Relaxed crystal structures

BaCdGa4O8 (Imm2), relaxed in r2SCAN:
{"group": "Imm2", "cell": {"a": 8.156, "b": 9.144, "c": 5.135}, "sites": [["Ba", "2a", 0, 0, 0], ["Cd", "2b", 0, 0.5, 0.4211], ["Ga", "8e", 0.2092, 0.3338, 0.9465], ["O", "4c", 0.1852, 0, 0.5521], ["O", "4d", 0, 0.3279, 0.0824], ["O", "8e", 0.2027, 0.3353, 0.5868]]}

GaAlSb2 (P-4m2), relaxed in r2SCAN:
{"group": "P-4m2", "cell": {"a": 4.354, "c": 6.154}, "sites": [["Ga", "1a", 0, 0, 0], ["Al", "1c", 0.5, 0.5, 0.5], ["Sb", "2g", 0, 0.5, 0.249]]}

HgGa4Sb4Te (Cm), relaxed in r2SCAN:
{"group": "Cm", "cell": {"a": 14.599, "b": 4.366, "c": 13.259, "beta": 134.69}, "sites": [["Hg", "2a", 0.003, 0, 0.009], ["Ga", "2a", 0.3966, 0, 0.1925], ["Ga", "2a", 0.8062, 0, 0.3981], ["Ga", "2a", 0.1904, 0, 0.5774], ["Ga", "2a", 0.6001, 0, 0.7877], ["Te", "2a", 0.4395, 0, 0.8211], ["Sb", "2a", 0.8374, 0, 0.0424], ["Sb", "2a", 0.261, 0, 0.2554], ["Sb", "2a", 0.6473, 0, 0.434], ["Sb", "2a", 0.054, 0, 0.6432]]}

Ga3AlAs4 (P-43m), relaxed in r2SCAN:
{"group": "P-43m", "cell": {"a": 5.671}, "sites": [["Al", "1a", 0, 0, 0], ["Ga", "3c", 0, 0.5, 0.5], ["As", "4e", 0.2498, 0.2498, 0.2498]]}
